Relaxed point defects in Sn2WO5 (P21/c)

Each is one defect in a periodic cell, named by the atoms that it adds and removes. Nearby atoms may have rearranged, and its site needn't be the most stable one. Unless it was free, the lattice is the bulk crystal's, which may come from another functional.

One interstitial Se atom (O80SeSn32W16, charge +3, atomic moments summing to 0.7 μB), loosely relaxed in r2SCAN+rVV10:
129
Lattice="4.3439 0 -9.6803 0 13.6506 0 11.5424 0 9.6133" pbc="T T T"
Sn 4.333 2.29 -8.416
O 6.362 10.235 -7.58
Sn 6.628 12.31 -7.405
O 4.447 3.584 -6.871
O 5.978 7.786 -6.844
Sn 4.594 5.731 -6.744
O 4.04 1.214 -6.537
W 6.117 9.258 -5.879
O 4.315 9.828 -5.672
O 6.405 5.302 -5.612
O 7.954 9.364 -5.462
Sn 8.251 1.99 -5.3
W 4.146 2.475 -5.211
O 2.361 2.969 -4.959
O 6.36 11.281 -5.038
O 5.999 2.495 -4.756
O 9.974 10.718 -4.71
W 8.228 11.389 -4.489
Sn 4.084 11.669 -4.513
O 4.387 4.334 -4.358
O 5.954 8.457 -4.129
O 8.028 3.834 -4.047
W 6.297 4.479 -3.884
Sn 10.139 4.757 -3.789
Sn 2.08 4.808 -3.743
O 3.997 1.456 -3.583
O 8.463 12.884 -3.642
O 6.513 5.949 -2.932
Sn 7.707 8.182 -2.905
O 7.827 10.444 -2.859
Sn 4.351 8.296 -2.691
O 4.178 10.439 -2.749
O 12.186 10.355 -2.713
Sn 12.325 8.198 -2.623
Sn 2.348 1.343 -2.171
Sn 5.684 1.397 -2.211
O 5.868 3.524 -2.21
Sn 10.335 1.298 -1.988
O 2.23 3.549 -2.01
O 10.268 3.537 -2.018
O 11.629 12.793 -1.907
O 3.636 12.888 -1.949
O 14.133 8.327 -1.487
O 6.109 8.439 -1.522
O 1.636 5.99 -1.267
O 9.738 5.983 -1.186
W 3.873 11.382 -1.06
Sn 7.958 11.652 -1.091
W 11.88 11.288 -1.036
O 3.994 1.673 -0.87
O 2.03 10.806 -0.894
O 12.125 1.547 -0.792
O 10.115 10.727 -0.808
O 5.719 11.279 -0.658
O 13.84 11.263 -0.724
Sn 13.932 4.734 -0.467
Sn 6.065 4.784 -0.464
W 1.887 4.534 -0.354
W 9.917 4.473 -0.364
O 0.125 3.824 -0.152
O 8.14 3.853 -0.159
O 12.17 9.307 -0.185
O 4.113 9.371 -0.222
Se 0.783 13.6 0.039
O 3.726 4.37 0.116
O 7.751 9.797 0.083
O 15.755 9.818 0.091
O 11.787 4.26 0.153
W 13.997 9.114 0.302
W 5.975 9.174 0.297
Sn 1.942 8.895 0.389
Sn 9.832 8.867 0.387
O 10.151 2.375 0.615
O 2.057 2.498 0.72
O 5.767 2.9 0.688
O 3.745 12.069 0.744
O 13.876 2.757 0.786
O 11.839 11.976 0.781
Sn 7.921 1.993 1.025
W 11.985 2.251 0.992
W 3.997 2.371 0.96
O 6.155 7.666 1.124
O 14.236 7.637 1.176
O 1.756 5.351 1.414
O 9.793 5.197 1.455
O 4.208 0.846 1.812
O 12.184 0.754 1.893
Sn 5.577 12.344 1.879
O 5.642 10.115 1.955
O 13.652 10.074 1.961
Sn 13.557 12.293 2.001
O 10.023 10.132 2.134
Sn 10.212 12.266 2.176
Sn 3.584 5.461 2.534
O 3.774 3.308 2.649
Sn 11.55 5.359 2.628
O 11.754 3.218 2.685
O 8.037 3.202 2.786
Sn 8.193 5.445 2.847
O 9.419 7.7 2.859
O 4.062 12.149 3.372
O 11.946 12.167 3.486
O 7.468 0.752 3.581
Sn 13.804 8.842 3.708
Sn 5.777 8.88 3.721
W 9.619 9.17 3.806
O 7.882 9.805 3.98
O 9.952 5.186 4.058
O 11.524 9.321 4.285
W 7.697 2.244 4.437
Sn 11.811 1.985 4.454
O 5.939 2.899 4.678
O 9.913 11.17 4.675
O 9.566 2.385 4.93
O 13.554 10.681 4.919
W 11.763 11.194 5.136
Sn 7.672 11.658 5.23
O 7.95 4.287 5.375
O 9.508 8.352 5.54
O 11.59 3.83 5.62
W 9.783 4.393 5.821
O 7.551 1.497 6.25
O 11.851 12.456 6.444
Sn 11.307 7.937 6.691
O 9.916 5.879 6.767
O 11.438 10.089 6.803
Sn 9.318 1.291 7.402
O 9.503 3.423 7.498
Sn 11.517 11.368 8.362

One interstitial Se atom (O80SeSn32W16, charge +5, atomic moments summing to 0.9 μB), loosely relaxed in r2SCAN+rVV10:
129
Lattice="4.3439 0 -9.6803 0 13.6506 0 11.5424 0 9.6133" pbc="T T T"
Se 4.818 13.257 -9.134
Sn 4.515 2.287 -8.359
O 6.212 10.14 -7.658
Sn 6.567 12.11 -7.497
O 4.564 3.534 -6.78
O 5.879 7.754 -6.802
Sn 4.608 5.695 -6.73
O 8.259 12.291 -6.401
O 4.212 1.118 -6.334
W 5.981 9.242 -5.868
O 4.197 9.805 -5.682
O 6.421 5.342 -5.57
O 7.814 9.479 -5.508
Sn 8.282 2.031 -5.319
O 6.205 11.422 -5.303
W 4.267 2.423 -5.11
O 2.475 2.954 -4.927
O 9.823 10.855 -4.783
O 6.114 2.522 -4.638
W 8.089 11.482 -4.555
Sn 3.901 11.672 -4.536
O 4.475 4.343 -4.235
O 5.887 8.491 -4.12
O 8.13 3.917 -4.044
W 6.385 4.536 -3.833
Sn 2.235 4.831 -3.779
Sn 10.233 4.799 -3.794
O 8.308 12.992 -3.737
O 4.076 1.484 -3.463
O 7.616 10.566 -2.959
O 6.605 6.028 -2.905
Sn 7.651 8.246 -2.899
O 4.081 10.414 -2.776
Sn 12.097 8.199 -2.688
O 12.025 10.348 -2.744
Sn 4.292 8.269 -2.641
Sn 5.8 1.477 -2.147
O 6.024 3.605 -2.132
Sn 2.386 1.367 -2.034
Sn 10.418 1.369 -2.016
O 10.437 3.623 -1.977
O 2.223 3.672 -1.979
O 3.503 12.848 -1.945
O 11.679 12.806 -1.856
O 13.918 8.208 -1.576
O 6.076 8.451 -1.511
O 1.813 6.16 -1.23
O 9.942 6.084 -1.129
W 3.776 11.332 -1.098
Sn 7.834 11.724 -1.129
W 11.818 11.248 -1.03
O 1.967 10.673 -0.876
O 12.206 1.533 -0.791
O 4.104 1.756 -0.838
O 10.025 10.79 -0.802
Sn 14.018 4.163 -0.738
O 13.759 11.092 -0.727
O 5.62 11.293 -0.691
W 1.975 4.675 -0.358
Sn 6.142 4.924 -0.432
W 10.102 4.567 -0.33
O 12.017 9.24 -0.239
O 4.065 9.328 -0.246
O 8.331 4.044 -0.105
O 0.074 4.087 -0.055
O 15.637 9.526 0.021
O 12.156 4.345 0.066
O 3.802 4.508 0.088
O 7.666 9.895 0.058
W 13.849 8.918 0.24
W 5.92 9.222 0.304
Sn 1.892 8.743 0.362
Sn 9.717 8.9 0.37
O 10.319 2.533 0.622
O 2.128 2.621 0.6
O 5.862 3.029 0.741
O 3.664 12.068 0.715
O 14.005 2.663 0.755
O 11.802 11.896 0.812
Sn 7.998 2.115 1.018
W 12.095 2.203 1.018
W 4.081 2.484 0.96
O 13.99 7.382 1.027
O 6.164 7.736 1.161
O 1.804 5.404 1.449
O 10.123 5.213 1.522
O 4.261 0.956 1.798
Sn 5.491 12.428 1.817
O 12.176 0.698 1.895
O 13.543 9.862 1.921
O 5.536 10.177 1.933
Sn 13.476 12.083 2.113
Sn 10.125 12.25 2.101
O 9.895 10.132 2.151
O 3.779 3.396 2.642
Sn 3.6 5.548 2.599
O 11.972 3.207 2.677
O 8.183 3.226 2.813
Sn 11.811 5.356 2.792
Sn 8.398 5.511 2.832
O 9.344 7.681 2.801
O 7.473 0.788 3.51
O 11.762 12.091 3.528
Sn 13.695 8.736 3.726
Sn 5.645 8.94 3.688
W 9.492 9.137 3.801
O 7.751 9.793 3.968
O 10.084 5.277 4.237
O 11.388 9.229 4.284
Sn 12.038 1.929 4.446
W 7.735 2.24 4.421
O 6.016 2.917 4.68
O 9.781 11.047 4.788
O 9.672 2.402 4.89
O 13.43 10.598 4.859
W 11.641 11.1 5.161
Sn 7.597 11.66 5.208
O 8.051 4.212 5.427
O 9.318 8.218 5.481
O 11.711 3.773 5.572
W 9.894 4.173 5.78
O 7.645 1.409 6.196
O 11.781 12.323 6.489
Sn 11.113 7.835 6.639
O 11.389 9.938 6.811
O 9.877 5.358 7.252
Sn 9.297 0.828 7.419
O 9.764 2.903 7.404
Sn 11.471 11.205 8.405

One interstitial Se atom (O80SeSn32W16, charge +6), loosely relaxed in HSE06:
129
Lattice="4.3439 0 -9.6803 0 13.6506 0 11.5424 0 9.6133" pbc="T T T"
Se 4.74 13.224 -9
Sn 4.536 2.307 -8.277
O 6.153 10.156 -7.671
Sn 6.538 12.093 -7.527
O 4.52 3.603 -6.771
O 5.892 7.788 -6.8
Sn 4.599 5.728 -6.715
O 4.312 1.236 -6.422
O 8.2 12.335 -6.439
W 5.956 9.265 -5.868
O 4.174 9.811 -5.675
O 6.421 5.352 -5.563
O 7.778 9.526 -5.528
O 6.171 11.455 -5.37
Sn 8.314 2.046 -5.34
W 4.302 2.475 -5.08
O 2.508 2.937 -4.889
O 9.778 10.908 -4.823
O 6.145 2.539 -4.635
W 8.052 11.519 -4.592
Sn 3.863 11.674 -4.546
O 4.498 4.315 -4.251
O 8.158 3.95 -4.059
O 5.863 8.517 -4.131
W 6.429 4.544 -3.845
Sn 10.298 4.789 -3.771
O 8.258 13.028 -3.786
Sn 2.215 4.817 -3.741
O 4.103 1.451 -3.506
O 7.576 10.612 -3.007
O 6.619 6.021 -2.906
Sn 7.612 8.289 -2.904
O 3.998 10.418 -2.772
Sn 12.1 8.215 -2.668
Sn 4.258 8.28 -2.659
O 12.018 10.362 -2.703
O 6.039 3.606 -2.159
Sn 2.373 1.364 -2.06
Sn 5.792 1.484 -2.139
Sn 10.471 1.371 -2.016
O 2.159 3.655 -1.952
O 10.497 3.622 -1.946
O 3.5 12.856 -1.946
O 11.674 12.806 -1.821
O 13.92 8.215 -1.565
O 6.026 8.483 -1.536
O 1.791 6.138 -1.207
Sn 7.796 11.736 -1.156
O 10.024 6.071 -1.07
W 3.746 11.344 -1.113
W 11.821 11.259 -1.001
O 4.063 1.784 -0.858
O 1.906 10.74 -0.863
O 12.263 1.531 -0.799
Sn 14.059 4.053 -0.766
O 10.038 10.823 -0.776
O 13.802 11.155 -0.745
O 5.575 11.319 -0.714
Sn 6.162 4.903 -0.454
W 10.159 4.546 -0.306
W 1.942 4.662 -0.339
O 4.026 9.36 -0.257
O 12.043 9.274 -0.222
O 8.394 4.048 -0.087
O 0.065 4.057 -0.017
O 15.623 9.55 0.021
O 7.627 9.898 0.016
O 12.256 4.278 0.081
O 3.757 4.469 0.088
W 13.85 8.922 0.246
W 5.884 9.239 0.279
Sn 1.874 8.764 0.358
Sn 9.695 8.944 0.393
O 10.379 2.509 0.639
O 2.055 2.574 0.636
O 14.113 2.507 0.724
O 5.847 3.001 0.717
O 3.617 12.075 0.701
O 11.824 11.878 0.843
W 4.081 2.493 0.94
Sn 8.042 2.104 1.033
W 12.145 2.167 1.009
O 13.981 7.397 1.03
O 6.109 7.749 1.113
O 10.215 5.171 1.54
O 1.778 5.404 1.452
O 4.257 0.97 1.764
Sn 5.448 12.447 1.793
O 12.172 0.672 1.881
O 13.562 9.866 1.921
O 5.525 10.195 1.899
Sn 10.125 12.262 2.109
O 9.849 10.159 2.188
Sn 13.466 12.067 2.17
O 3.779 3.4 2.607
Sn 3.581 5.55 2.586
O 12.095 3.179 2.65
O 8.193 3.205 2.823
Sn 11.88 5.323 2.812
Sn 8.461 5.49 2.824
O 9.332 7.703 2.815
O 7.503 0.772 3.522
O 11.717 12.118 3.587
Sn 13.678 8.745 3.723
Sn 5.607 8.974 3.665
W 9.454 9.146 3.82
O 7.722 9.782 3.998
O 10.12 5.258 4.246
O 11.36 9.262 4.288
Sn 12.075 1.914 4.431
W 7.762 2.219 4.425
O 6.054 2.896 4.698
O 9.752 11.037 4.822
O 9.699 2.387 4.871
O 13.391 10.61 4.85
W 11.604 11.075 5.168
Sn 7.577 11.662 5.239
O 8.089 4.188 5.427
O 11.74 3.755 5.537
O 9.309 8.226 5.487
W 9.925 4.14 5.761
O 7.688 1.396 6.193
Sn 11.094 7.803 6.639
O 11.714 12.257 6.572
O 11.409 9.881 6.801
O 9.909 5.273 7.252
Sn 9.335 0.791 7.403
O 9.848 2.836 7.371
Sn 11.447 11.155 8.368

One interstitial Se atom (O80SeSn32W16, charge +5, atomic moments summing to 0.9 μB), loosely relaxed in HSE06:
129
Lattice="4.3439 0 -9.6803 0 13.6506 0 11.5424 0 9.6133" pbc="T T T"
Se 4.79 13.105 -9.065
Sn 4.509 2.314 -8.369
O 6.202 10.072 -7.679
Sn 6.56 12.014 -7.552
O 4.529 3.499 -6.751
O 5.857 7.73 -6.775
Sn 4.583 5.652 -6.716
O 4.206 1.065 -6.243
W 5.971 9.218 -5.87
O 4.196 9.784 -5.679
O 6.398 5.326 -5.571
O 7.8 9.473 -5.536
O 6.193 11.409 -5.384
Sn 8.268 2.063 -5.322
W 4.273 2.396 -5.088
O 2.483 2.934 -4.885
O 9.795 10.889 -4.839
O 6.113 2.531 -4.643
W 8.062 11.484 -4.606
Sn 3.887 11.651 -4.546
O 4.477 4.338 -4.204
O 8.114 3.939 -4.057
O 5.893 8.492 -4.124
W 6.372 4.539 -3.831
Sn 2.241 4.826 -3.769
Sn 10.233 4.802 -3.784
O 8.251 12.998 -3.809
O 4.095 1.485 -3.428
O 7.609 10.578 -3.015
O 6.591 6.032 -2.921
Sn 7.652 8.244 -2.915
O 4.08 10.388 -2.786
Sn 12.112 8.202 -2.686
O 12.039 10.348 -2.709
Sn 4.312 8.249 -2.64
Sn 5.797 1.49 -2.112
O 6.046 3.61 -2.133
Sn 2.4 1.387 -2.02
Sn 10.433 1.389 -2.006
O 10.421 3.643 -1.963
O 2.17 3.689 -1.963
O 3.501 12.817 -1.942
O 11.686 12.787 -1.822
O 13.92 8.199 -1.577
O 6.09 8.46 -1.528
O 1.814 6.179 -1.212
Sn 7.819 11.723 -1.173
O 9.928 6.091 -1.099
W 3.781 11.301 -1.126
W 11.852 11.243 -1.004
O 1.986 10.625 -0.898
O 12.214 1.546 -0.801
O 4.101 1.787 -0.835
Sn 14.012 4.167 -0.76
O 10.067 10.796 -0.773
O 13.803 11.108 -0.723
O 5.619 11.293 -0.72
W 1.954 4.694 -0.353
Sn 6.127 4.927 -0.437
W 10.103 4.577 -0.316
O 4.092 9.317 -0.254
O 12.053 9.242 -0.216
O 8.344 4.062 -0.07
O 0.048 4.145 -0.043
O 12.168 4.365 0.04
O 15.65 9.466 0.002
O 7.674 9.9 0.013
O 3.777 4.542 0.086
W 13.862 8.891 0.243
Sn 1.916 8.696 0.342
W 5.939 9.228 0.284
Sn 9.733 8.933 0.39
O 10.335 2.555 0.612
O 2.128 2.659 0.586
O 13.991 2.677 0.728
O 5.84 3.044 0.729
O 3.654 12.028 0.688
O 11.837 11.879 0.841
Sn 7.997 2.133 1.036
W 12.105 2.22 0.999
W 4.062 2.519 0.96
O 13.969 7.354 1.01
O 6.181 7.75 1.134
O 10.152 5.215 1.529
O 1.775 5.401 1.458
O 4.216 0.99 1.778
Sn 5.465 12.445 1.785
O 12.17 0.72 1.871
O 13.596 9.84 1.918
O 5.574 10.194 1.9
Sn 13.496 12.057 2.134
Sn 10.16 12.274 2.122
O 9.882 10.163 2.186
O 3.787 3.43 2.628
Sn 3.564 5.575 2.602
O 12.01 3.219 2.657
O 8.158 3.226 2.83
Sn 11.825 5.355 2.798
Sn 8.415 5.52 2.829
O 9.335 7.714 2.823
O 3.872 12.292 3.22
O 7.476 0.793 3.537
O 11.766 12.119 3.582
Sn 13.694 8.735 3.736
Sn 5.647 8.968 3.664
W 9.484 9.161 3.816
O 7.753 9.804 3.998
O 10.08 5.287 4.237
O 11.38 9.262 4.299
Sn 12.065 1.944 4.423
W 7.73 2.244 4.436
O 6.021 2.914 4.707
O 9.784 11.06 4.818
O 9.656 2.412 4.893
O 13.422 10.59 4.871
W 11.636 11.1 5.176
Sn 7.601 11.665 5.245
O 8.052 4.221 5.424
O 11.703 3.78 5.534
O 9.325 8.239 5.488
W 9.892 4.174 5.757
O 7.654 1.42 6.207
Sn 11.115 7.83 6.636
O 11.765 12.274 6.554
O 11.405 9.911 6.817
O 9.875 5.34 7.229
Sn 9.321 0.86 7.411
O 9.791 2.911 7.395
Sn 11.497 11.145 8.416

One interstitial Se atom (O80SeSn32W16, charge +4), loosely relaxed in HSE06:
129
Lattice="4.3439 0 -9.6803 0 13.6506 0 11.5424 0 9.6133" pbc="T T T"
Sn 4.307 1.925 -8.579
O 6.426 10.12 -7.562
Sn 6.523 12.235 -7.413
O 4.424 3.161 -6.847
Sn 4.62 5.363 -6.831
O 5.934 7.7 -6.779
O 3.874 0.733 -6.041
W 6.074 9.186 -5.883
O 4.347 9.773 -5.694
O 6.355 5.124 -5.615
O 7.96 9.402 -5.357
Sn 8.197 1.957 -5.163
W 4.074 2.222 -5.189
O 6.397 11.304 -5.159
O 2.318 2.865 -4.958
O 9.977 10.817 -4.761
O 5.937 2.37 -4.693
W 8.203 11.225 -4.559
Sn 4.013 11.617 -4.469
O 4.338 4.277 -4.292
O 5.982 8.39 -4.127
O 7.954 3.812 -4.032
W 6.165 4.39 -3.837
Sn 2.179 4.707 -3.731
Sn 9.983 4.802 -3.741
O 3.944 1.473 -3.391
O 8.209 12.464 -3.198
O 6.31 5.903 -2.959
Sn 7.766 7.982 -2.985
O 7.842 10.136 -2.924
Sn 12.244 8.33 -2.795
O 12.08 10.464 -2.759
Sn 4.452 8.077 -2.699
O 4.215 10.244 -2.748
Sn 5.768 1.311 -2.316
O 5.897 3.448 -2.157
Sn 10.204 1.38 -2.029
O 2.326 3.468 -1.963
O 10.104 3.566 -1.995
O 3.572 12.682 -2.021
Sn 2.411 1.219 -1.941
O 11.718 12.913 -1.937
O 13.958 8.429 -1.571
O 6.2 8.304 -1.456
Sn 7.904 11.419 -1.362
O 9.631 6.022 -1.204
O 1.824 5.9 -1.113
W 3.835 11.188 -1.149
W 11.806 11.41 -1.057
O 2.122 10.6 -0.876
O 9.923 10.977 -0.938
O 4.238 1.46 -0.762
O 11.917 1.679 -0.834
O 5.806 11.193 -0.803
O 13.657 11.218 -0.676
Sn 5.987 4.717 -0.418
Sn 13.973 4.715 -0.444
W 1.98 4.384 -0.322
W 9.815 4.547 -0.338
O 11.983 9.391 -0.242
O 0.227 3.775 -0.088
O 8.066 3.844 -0.129
O 4.208 9.331 -0.117
O 15.643 9.687 0.038
O 7.793 9.882 -0.002
O 11.621 4.297 0.137
O 3.863 4.119 0.184
W 13.845 9.127 0.242
W 6.035 9.2 0.22
Sn 1.829 8.797 0.403
Sn 9.859 8.966 0.38
Se 7.509 13.292 0.563
O 2.273 2.226 0.675
O 9.908 2.325 0.704
O 13.675 2.852 0.747
O 3.753 12.001 0.659
O 11.706 12.065 0.727
O 5.957 2.809 0.814
W 4.098 2.189 0.982
W 11.911 2.324 0.987
O 13.948 7.61 1.045
Sn 7.922 2.337 1.318
O 6.255 7.861 1.294
O 9.671 5.312 1.443
O 1.91 5.102 1.49
Sn 5.371 12.361 1.737
O 4.567 0.677 1.847
O 12.169 0.826 1.838
Sn 13.542 12.259 1.849
O 13.585 10.056 1.917
O 5.859 10.381 1.892
O 9.965 10.266 2.111
Sn 10.258 12.418 2.334
O 11.61 3.258 2.646
Sn 11.471 5.415 2.59
O 3.823 3.078 2.698
Sn 3.636 5.236 2.681
O 9.577 7.799 2.835
O 7.973 3.615 2.855
Sn 8.168 5.738 2.959
O 7.598 1.262 3.165
O 12.081 12.081 3.38
O 4.112 12.196 3.379
Sn 5.977 9.011 3.61
Sn 13.698 8.828 3.675
W 9.749 9.28 3.756
O 7.952 9.887 3.993
O 9.948 5.283 4.098
O 11.572 9.332 4.192
Sn 11.798 1.967 4.396
W 7.687 2.486 4.519
O 5.907 2.994 4.73
O 10.013 11.278 4.659
O 9.525 2.467 4.955
O 13.605 10.632 4.97
W 11.87 11.356 5.174
Sn 7.796 11.716 5.19
O 7.943 4.32 5.355
O 9.539 8.489 5.517
O 11.578 3.822 5.627
W 9.852 4.451 5.823
O 12.121 12.836 6.025
O 7.476 1.489 6.134
O 10.045 5.913 6.762
Sn 11.245 8.176 6.76
O 11.438 10.409 6.793
Sn 9.199 1.351 7.45
O 9.446 3.481 7.476
Sn 11.494 11.585 8.568

One interstitial Se atom (O80SeSn32W16, charge +3, atomic moments summing to 0.8 μB), loosely relaxed in HSE06:
129
Lattice="4.3439 0 -9.6803 0 13.6506 0 11.5424 0 9.6133" pbc="T T T"
Sn 4.346 2.303 -8.398
O 6.325 10.238 -7.576
Sn 6.631 12.272 -7.467
O 4.418 3.6 -6.865
O 5.972 7.802 -6.81
Sn 4.594 5.721 -6.742
O 4.091 1.242 -6.551
W 6.099 9.269 -5.864
O 4.307 9.829 -5.657
O 6.402 5.297 -5.616
O 7.934 9.388 -5.467
Sn 8.263 2.003 -5.32
W 4.163 2.478 -5.199
O 6.342 11.3 -5.062
O 2.382 2.955 -4.942
O 6.009 2.506 -4.776
O 9.946 10.766 -4.749
W 8.2 11.405 -4.507
Sn 4.073 11.669 -4.502
O 4.401 4.316 -4.363
O 8.031 3.845 -4.062
O 5.947 8.484 -4.12
W 6.306 4.472 -3.895
Sn 10.164 4.745 -3.786
Sn 2.079 4.797 -3.75
O 8.413 12.901 -3.677
O 4.016 1.448 -3.602
O 6.493 5.94 -2.953
Sn 7.689 8.199 -2.901
O 7.824 10.464 -2.883
Sn 4.343 8.282 -2.691
O 4.149 10.42 -2.745
O 12.164 10.355 -2.692
Sn 12.333 8.204 -2.62
Sn 2.309 1.364 -2.185
Sn 5.662 1.393 -2.194
O 5.889 3.511 -2.231
Sn 10.364 1.312 -1.986
O 10.272 3.541 -2.007
O 2.219 3.587 -2.005
O 11.649 12.79 -1.878
O 3.665 12.86 -1.94
O 14.131 8.315 -1.484
O 6.092 8.448 -1.527
O 1.667 6.017 -1.226
O 9.77 5.98 -1.158
W 3.865 11.36 -1.072
Sn 7.938 11.652 -1.1
W 11.887 11.289 -1.021
O 3.97 1.685 -0.883
O 2.021 10.806 -0.885
O 12.145 1.569 -0.8
O 10.123 10.754 -0.786
O 5.701 11.272 -0.662
O 13.85 11.259 -0.731
Sn 13.949 4.722 -0.48
Sn 6.072 4.75 -0.472
W 9.939 4.469 -0.355
W 1.891 4.545 -0.35
O 12.177 9.315 -0.182
O 4.104 9.358 -0.222
O 0.139 3.831 -0.141
O 8.169 3.853 -0.143
O 11.806 4.255 0.148
O 3.72 4.359 0.112
O 7.73 9.793 0.064
O 15.743 9.791 0.075
Se 0.698 13.517 0.145
W 13.991 9.099 0.298
W 5.962 9.174 0.289
Sn 1.935 8.891 0.386
Sn 9.83 8.897 0.405
O 10.178 2.374 0.616
O 2.044 2.503 0.725
O 5.76 2.867 0.666
O 3.738 12.043 0.738
O 13.905 2.728 0.774
O 11.861 11.96 0.8
W 3.986 2.37 0.942
Sn 7.947 1.991 1.029
W 12.006 2.253 0.984
O 6.132 7.67 1.103
O 14.193 7.621 1.157
O 1.755 5.356 1.418
O 9.822 5.182 1.46
O 4.174 0.852 1.787
O 12.172 0.759 1.873
O 5.642 10.115 1.938
Sn 5.559 12.337 1.87
O 13.675 10.062 1.954
Sn 13.564 12.279 2.027
O 10.009 10.151 2.159
Sn 10.228 12.275 2.177
Sn 3.573 5.457 2.533
O 3.796 3.313 2.624
Sn 11.566 5.353 2.631
O 11.801 3.221 2.662
O 8.035 3.187 2.795
Sn 8.217 5.418 2.841
O 9.443 7.719 2.886
O 4.017 12.166 3.344
O 11.931 12.187 3.523
O 7.496 0.746 3.602
Sn 5.758 8.905 3.716
Sn 13.794 8.858 3.712
W 9.613 9.186 3.822
O 9.963 5.159 4.045
O 7.88 9.808 3.995
O 11.511 9.349 4.304
Sn 11.814 1.982 4.433
W 7.712 2.238 4.445
O 5.958 2.884 4.694
O 9.908 11.176 4.692
O 9.571 2.381 4.929
O 13.532 10.695 4.919
W 11.747 11.198 5.147
Sn 7.664 11.66 5.248
O 7.965 4.276 5.37
O 9.509 8.371 5.549
O 11.595 3.827 5.599
W 9.798 4.383 5.808
O 7.575 1.49 6.254
O 11.812 12.432 6.481
O 9.934 5.872 6.726
Sn 11.304 7.951 6.691
O 11.452 10.086 6.814
Sn 9.337 1.298 7.407
O 9.532 3.424 7.477
Sn 11.517 11.358 8.369

One interstitial Se atom (O80SeSn32W16, charge +2), loosely relaxed in HSE06:
129
Lattice="4.3439 0 -9.6803 0 13.6506 0 11.5424 0 9.6133" pbc="T T T"
Sn 4.274 1.957 -8.545
O 6.352 10.14 -7.661
Sn 6.435 12.263 -7.466
O 4.368 3.218 -6.834
Sn 4.532 5.423 -6.795
O 5.961 7.685 -6.822
O 3.832 0.798 -6.025
W 6.167 9.197 -5.97
O 4.394 9.778 -5.686
O 6.291 5.172 -5.622
O 8.012 9.35 -5.628
Sn 8.144 2.002 -5.219
W 4.021 2.286 -5.168
O 6.433 11.276 -5.206
O 2.259 2.911 -4.943
O 5.872 2.428 -4.674
W 8.281 11.369 -4.69
O 2.114 10.624 -4.637
Sn 4.129 11.626 -4.551
O 4.288 4.343 -4.272
O 6.078 8.474 -4.167
O 7.897 3.844 -4.031
W 6.134 4.452 -3.833
O 8.456 12.852 -3.817
Sn 2.077 4.737 -3.742
Sn 9.987 4.795 -3.744
O 3.888 1.539 -3.374
O 11.768 1.578 -3.278
O 7.99 10.374 -3.089
O 6.331 5.976 -2.981
Sn 7.819 8.17 -2.997
O 4.366 10.375 -2.762
Sn 4.526 8.205 -2.746
Sn 12.353 8.237 -2.718
O 12.203 10.377 -2.739
Sn 5.71 1.386 -2.294
O 5.841 3.535 -2.145
O 3.54 12.752 -2.064
O 2.199 3.515 -1.974
Sn 2.368 1.248 -1.925
Sn 10.152 1.395 -1.895
O 10.043 3.606 -1.942
O 11.711 12.818 -1.882
O 14.095 8.353 -1.529
O 6.247 8.497 -1.547
Sn 8.204 11.644 -1.379
W 3.839 11.268 -1.173
O 1.646 5.946 -1.149
O 9.702 6.092 -1.138
O 2.142 10.576 -0.964
W 11.932 11.298 -1.048
O 10.147 10.713 -0.882
O 4.175 1.577 -0.775
O 11.875 1.648 -0.707
O 13.777 11.143 -0.639
O 5.665 11.415 -0.518
Sn 13.939 4.735 -0.363
Sn 5.873 4.864 -0.446
W 1.859 4.443 -0.339
W 9.815 4.592 -0.305
O 12.136 9.265 -0.181
O 4.238 9.368 -0.214
O 0.112 3.798 -0.067
O 7.997 3.997 -0.109
O 7.829 9.949 -0.077
O 15.759 9.665 0.022
O 3.732 4.275 0.128
O 11.601 4.343 0.193
W 6.089 9.336 0.203
Sn 1.937 8.791 0.332
Sn 9.901 8.902 0.347
W 13.983 9.07 0.28
O 2.179 2.345 0.646
O 3.544 12.134 0.6
O 9.875 2.451 0.689
O 11.817 11.992 0.746
O 13.608 2.873 0.843
O 5.823 3.014 0.804
Se 7.415 13.617 0.787
W 4.018 2.325 0.981
W 11.846 2.35 1.084
O 14.147 7.572 1.117
Sn 7.822 2.438 1.195
O 6.309 7.935 1.196
O 1.773 5.173 1.472
O 9.621 5.28 1.523
Sn 5.282 12.389 1.565
O 4.417 0.81 1.816
O 12.048 0.842 1.931
O 13.721 10.027 1.947
O 5.863 10.409 1.878
Sn 13.612 12.215 1.872
O 10.053 10.138 2.106
Sn 10.321 12.295 2.286
Sn 3.516 5.38 2.638
O 3.745 3.227 2.674
O 11.533 3.285 2.732
Sn 11.393 5.435 2.7
O 9.504 7.694 2.927
O 7.909 3.335 2.956
Sn 8.121 5.638 3.014
O 4.041 12.176 3.157
O 12.124 12.028 3.366
Sn 5.952 9.011 3.579
Sn 13.822 8.821 3.723
O 7.374 0.826 3.776
W 9.772 9.211 3.778
O 8.019 9.863 3.991
O 9.856 5.213 4.153
O 11.612 9.265 4.209
Sn 11.71 1.983 4.487
W 7.601 2.303 4.628
O 10.068 11.22 4.635
O 5.709 10.836 4.75
O 5.842 2.953 4.807
O 9.448 2.409 5.053
W 11.905 11.311 5.166
Sn 7.808 11.679 5.199
O 7.882 4.337 5.52
O 9.596 8.45 5.557
O 11.496 3.811 5.671
W 9.735 4.414 5.923
O 12.104 12.804 6.008
Sn 11.339 8.153 6.743
O 9.97 5.897 6.82
O 11.491 10.368 6.797
Sn 9.154 1.33 7.6
O 9.441 3.458 7.596
Sn 11.586 11.558 8.565
